Relaxed point defects in Ni2Si3 (P63/mmc)

Each is one defect in a periodic cell, named by the atoms that it adds and removes. Nearby atoms may have rearranged, and its site needn't be the most stable one. Unless it was free, the lattice is the bulk crystal's, which may come from another functional.

Pd in place of one Ni atom (Ni27PdSi42), relaxed in r2SCAN:
70
Lattice="7.3129 6.3331 0 1.8282 -9.4997 0 0 0 -11.0774" pbc="T T T"
Si 5.491 -5.282 -10.372
Si 1.837 -5.188 -10.429
Si 3.659 -2.109 -10.361
Si 7.239 -2.148 -10.429
Si 1.905 1.01 -10.43
Si 5.492 1.063 -10.372
Si 7.31 4.225 -10.372
Pd 1.832 -7.387 -9.5
Ni 3.673 -4.222 -9.487
Ni 7.318 -4.222 -9.489
Ni 1.822 -1.063 -9.487
Ni 5.483 -1.042 -9.487
Ni 3.66 2.114 -9.489
Ni 7.314 2.112 -9.489
Si 1.838 -3.171 -8.299
Si 5.491 -3.156 -8.298
Si 3.651 0 -8.299
Si 5.488 3.169 -8.301
Si 3.716 -6.304 -8.155
Si 7.265 0.037 -8.157
Si 7.312 6.272 -8.155
Ni 3.659 -4.204 -7.114
Ni 7.287 -4.232 -7.116
Ni 1.847 -1.062 -7.114
Ni 5.474 -1.062 -7.114
Ni 3.685 2.095 -7.116
Ni 7.321 2.145 -7.116
Ni 1.831 -7.387 -7.045
Si 1.83 -5.266 -6.249
Si 5.475 -5.288 -6.249
Si 3.661 -2.109 -6.237
Si 7.308 -2.116 -6.249
Si 1.842 1.054 -6.25
Si 5.507 1.053 -6.249
Si 7.312 4.242 -6.25
Si 1.831 -7.387 -4.792
Si 3.659 -4.214 -4.817
Si 7.303 -4.228 -4.82
Si 1.838 -1.056 -4.818
Si 5.483 -1.056 -4.818
Si 3.674 2.105 -4.82
Si 7.318 2.129 -4.821
Ni 1.827 -5.266 -3.963
Ni 5.479 -5.285 -3.957
Ni 7.309 -2.118 -3.962
Ni 1.843 1.056 -3.963
Ni 5.502 1.056 -3.957
Ni 7.313 4.237 -3.958
Ni 3.66 -2.109 -3.945
Si 1.831 -9.492 -2.782
Si 3.656 -6.335 -2.782
Si 5.477 -3.175 -2.789
Si 1.828 -3.15 -2.79
Si 3.675 -0.002 -2.791
Si 7.322 0 -2.78
Si 5.488 3.169 -2.799
Ni 5.488 -5.287 -1.594
Ni 1.838 -5.246 -1.614
Ni 3.66 -2.109 -1.581
Ni 7.29 -2.118 -1.614
Ni 1.853 1.039 -1.615
Ni 5.497 1.061 -1.593
Ni 7.307 4.23 -1.594
Si 1.832 -7.386 -0.838
Si 3.681 -4.215 -0.72
Si 7.311 -4.231 -0.722
Si 1.826 -1.073 -0.72
Si 5.474 -1.039 -0.72
Si 3.672 2.114 -0.722
Si 7.31 2.123 -0.722

One Si vacancy (Ni28Si41), relaxed in r2SCAN:
69
Lattice="7.3129 6.3331 0 1.8282 -9.4997 0 0 0 -11.0774" pbc="T T T"
Si 1.839 -5.278 -10.375
Si 5.493 -5.28 -10.363
Si 3.66 -2.109 -10.366
Si 7.314 -2.101 -10.375
Si 1.826 1.053 -10.374
Si 5.49 1.064 -10.363
Si 7.31 4.222 -10.363
Ni 1.831 -7.386 -9.525
Ni 3.67 -4.219 -9.488
Ni 7.315 -4.21 -9.496
Ni 1.828 -1.063 -9.488
Ni 5.481 -1.045 -9.488
Ni 3.652 2.107 -9.496
Ni 7.326 2.109 -9.496
Si 3.654 -6.329 -8.313
Si 1.827 -3.177 -8.268
Si 5.501 -3.162 -8.267
Si 0.009 0.006 -8.315
Si 3.651 0.013 -8.267
Si 7.317 -0.005 -8.314
Si 5.489 3.169 -8.338
Ni 1.832 -7.387 -7.19
Ni 3.644 -4.219 -7.119
Ni 7.34 -4.222 -7.127
Ni 5.495 -1.068 -7.119
Ni 1.84 -1.04 -7.119
Ni 3.65 2.135 -7.127
Ni 7.303 2.093 -7.127
Si 1.826 -5.369 -6.223
Si 5.499 -5.243 -6.248
Si 3.66 -2.109 -6.242
Si 7.399 -2.068 -6.224
Si 1.754 1.108 -6.223
Si 5.455 1.051 -6.248
Si 7.338 4.198 -6.248
Si 3.634 -4.252 -4.823
Si 7.376 -4.185 -4.832
Si 5.528 -1.06 -4.823
Si 1.817 -1.015 -4.824
Si 7.317 2.044 -4.831
Si 3.601 2.147 -4.831
Ni 5.534 -5.22 -3.953
Ni 3.66 -2.109 -3.953
Ni 5.418 1.07 -3.952
Ni 7.341 4.158 -3.953
Ni 1.827 -5.315 -3.948
Ni 7.352 -2.093 -3.948
Ni 1.802 1.081 -3.947
Si 3.681 -6.317 -2.776
Si 0.006 -0.021 -2.775
Si 7.296 0.013 -2.774
Si 1.844 -3.185 -2.745
Si 5.499 -3.144 -2.744
Si 3.637 0.001 -2.745
Si 5.488 3.169 -2.75
Ni 1.836 -5.269 -1.591
Ni 5.474 -5.286 -1.584
Ni 3.66 -2.109 -1.582
Ni 7.309 -2.109 -1.592
Ni 1.836 1.051 -1.591
Ni 5.505 1.05 -1.584
Ni 7.315 4.242 -1.584
Si 1.832 -7.387 -0.73
Si 3.662 -4.218 -0.713
Si 7.306 -4.22 -0.722
Si 1.833 -1.056 -0.713
Si 5.485 -1.053 -0.713
Si 3.665 2.104 -0.721
Si 7.322 2.122 -0.722
